Relaxed structures: I4/mmm In(101) on P4/mbm Mo3B2(100)

2 cells of In(101) on 1 of Mo3B2(100), with [010] along [001]; the film is strained by +4.3% and −5.0% in the plane and +1.2% along its normal. The learned potential PET-MAD placed the film on the substrate, for up to three pairs of terminations. DFT then relaxed up to 6 Å on each side of the interface, with the rest of the substrate held and the rest of the film rigid, and the same atoms of each slab alone.

The interface (B8In10Mo12), relaxed in r2SCAN+rVV10:
30
Lattice="3.1421 0 0 0 6.0104 0 0 0 38.4" pbc="T T F"
B 0.002 2.411 7.38
Mo 1.569 3.976 7.688
Mo 1.571 1.036 8.381
B 0.001 5.343 8.795
Mo 3.141 3.031 9.534
B 0 0.703 10.095
Mo 1.573 5.011 10.568
Mo 1.571 1.947 11.477
B 0 3.688 11.825
Mo 0 0 12.5
B 0 2.328 13.178
Mo 1.571 4.03 13.54
Mo 1.571 1.044 14.467
B 0 5.343 14.805
Mo 0 3.008 15.513
B 0 0.699 16.217
Mo 1.571 4.978 16.527
Mo 1.571 1.942 17.424
B 3.142 3.741 17.724
Mo 3.141 5.947 18.487
In 1.57 3.954 19.773
In 1.57 1.18 20.497
In 1.555 3.152 22.968
In 3.14 0.076 23.054
In 3.14 1.233 25.905
In 1.569 4.239 25.905
In 1.577 0.002 28.559
In 0.006 3.007 28.559
In 1.587 1.707 31.272
In 0.016 4.712 31.272

The strained slab of I4/mmm In(101) alone (In10), relaxed in r2SCAN+rVV10:
10
Lattice="3.1421 0 0 0 6.0104 0 0 0 24" pbc="T T F"
In 1.584 0.923 6.587
In 0.004 3.928 6.586
In 3.141 5.629 9.35
In 1.583 2.624 9.35
In 0.004 1.353 12.004
In 1.575 4.358 12.004
In 1.583 0.121 14.658
In 0.012 3.127 14.658
In 1.594 1.826 17.371
In 0.023 4.831 17.371

The interface (B8In10Mo12), relaxed in r2SCAN+rVV10:
30
Lattice="3.1421 0 0 0 6.0104 0 0 0 38.4" pbc="T T F"
Mo 1.572 0.924 7.404
B 0 5.398 7.751
Mo 0.003 3.009 8.16
B 0.001 0.691 8.981
Mo 1.571 4.936 9.336
Mo 1.571 1.992 10.159
B 3.141 3.67 10.566
Mo 0 6.007 11.274
B 0 2.329 11.901
Mo 1.571 4.043 12.285
Mo 1.571 1.051 13.166
B 0 5.328 13.596
Mo 3.142 3.005 14.236
B 0 0.665 14.921
Mo 1.571 5.004 15.324
Mo 1.571 1.929 16.13
B 3.142 3.691 16.529
Mo 3.141 0.043 17.339
B 3.141 2.346 17.773
Mo 1.571 3.945 18.137
In 1.567 1.393 19.566
In 0.001 4.739 20.367
In 1.515 2.041 22.621
In 3.139 5.081 23.209
In 3.141 0.735 25.762
In 1.57 3.74 25.762
In 0.007 2.509 28.416
In 1.578 5.514 28.416
In 1.589 1.208 31.129
In 0.018 4.213 31.129

The interface (B8In10Mo12), relaxed in r2SCAN+rVV10:
30
Lattice="3.1421 0 0 0 6.0104 0 0 0 38.4" pbc="T T F"
Mo 3.138 0.13 7.331
B 3.139 2.267 8.025
Mo 1.573 4.006 8.352
Mo 1.57 0.981 9.181
B 3.141 5.27 9.525
Mo 3.14 2.999 10.253
B 0 0.673 10.947
Mo 1.571 4.98 11.287
Mo 1.571 1.969 12.215
B 0 3.682 12.571
Mo 0 0 13.248
B 3.142 2.338 13.929
Mo 1.57 4.047 14.277
Mo 1.57 1.048 15.19
B 3.141 5.347 15.6
Mo 3.14 3.002 16.26
B 3.141 0.687 16.92
Mo 1.569 4.986 17.281
Mo 1.569 1.941 18.166
B 3.14 3.663 18.407
In 3.14 5.806 19.678
In 3.135 2.692 20.59
In 3.119 0.075 22.776
In 1.546 3.291 23.201
In 1.553 2.203 25.971
In 3.124 5.208 25.971
In 1.561 0.429 28.625
In 3.132 3.434 28.625
In 0 1.73 31.337
In 1.572 4.735 31.337
